K2PtF4Cl2 (I4/mmm)

K2PtF4Cl2 was modelled from Cs2PtF4Cl2 (I4/mmm; itself a constructed crystal) by replacing Cs by K.

Method
We optimised the atoms and lattice with plane-wave r2SCAN in our DFT code, keeping the symmetry. We then ran the hybrid HSE06 (VASP) on the result. For comparison we relaxed it with PBEsol (our DFT code).

Computing times, on virtual CPUs of a shared AMD EPYC server
Method | k-points | One run
r2SCAN (our DFT code) | 5×5×5 | 26 s on 1 CPU
PBEsol (our DFT code) | 5×5×5 | 18 s on 1 CPU
TPSS (VASP) | 5×5×5 | not given
r2SCAN-L (VASP) | 5×5×5 | not given
HSE06 (VASP) | 3×3×3 | not given
DD-RSH-CAM (VASP) | 3×3×3 | not given
HSE06+BSE (VASP) | 5×5×5 | not given
One run is the wall time to compute the 9-atom cell from scratch, at fixed geometry with those k-points, plus any analysis of its bands, orbitals and charges, which differs between methods. One run of DD-RSH-CAM (VASP) leaves out the run for its permittivity. The time of a method with +BSE in its name includes its semilocal bands and screening, but not the run whose gap it borrows.

A machine-learned potential finds that this structure, once disturbed, distorts and gains at least 32 meV per atom. Spin-orbit coupling is left out of the properties listed below, though the crystal holds Pt.

Structure
The crystal is tetragonal (I4/mmm). Its primitive cell in extended XYZ format, in Å:
9
Lattice="4.1346 0 4.5724 4.1346 0 -4.5724 -4.1346 4.5724 0" pbc="T T T"
F 0 1.953 0
F 4.135 2.619 0
F 4.135 0 -2.619
F 4.135 0 2.619
Cl 2.304 0 0
Cl 5.965 0 0
K 2.067 2.286 2.286
K 2.067 2.286 -2.286
Pt 0 0 0

Properties
Property | r2SCAN | HSE06 | PBEsol
Band gap (eV) | 2.21 | 3.45 | 1.83
Formation energy (eV/atom) | −2.039 | n/a | −1.844
Volume per atom (Å³) | 19.21 | n/a | 19.27
Harmonic-mean electron mass (m_e) | 0.756 | n/a | 0.783
Long-wavelength refractive index | 1.64 | n/a | 1.66

In r2SCAN the gap is direct; the valence edge is mainly Cl p and Pt d; the conduction edge is mainly Pt d and Cl p. The hybrid DD-RSH-CAM in the program VASP disagrees on the band gap, giving 6.02 eV. LDA in the program Quantum ESPRESSO disagrees on the volume per atom, giving 17.15 Å³. Excitons were added by the Bethe-Salpeter equation (HSE06+BSE, in VASP), on r2SCAN bands moved rigidly to the gap of HSE06. In tests, such excitons' binding energies lay 10 to 90% above those of published calculations. The ions are held still. In a polar crystal their screening weakens the real binding, at times severalfold if it is well under 1 eV. In HSE06+BSE, the lowest direct exciton's binding energy is 3.22 eV. The binding energy counts from the smallest direct gap, and that exciton is dark or weak.

Stability
At 0 K, r2SCAN finds it unstable, with imaginary vibration at the zone centre (down to 77i cm⁻¹).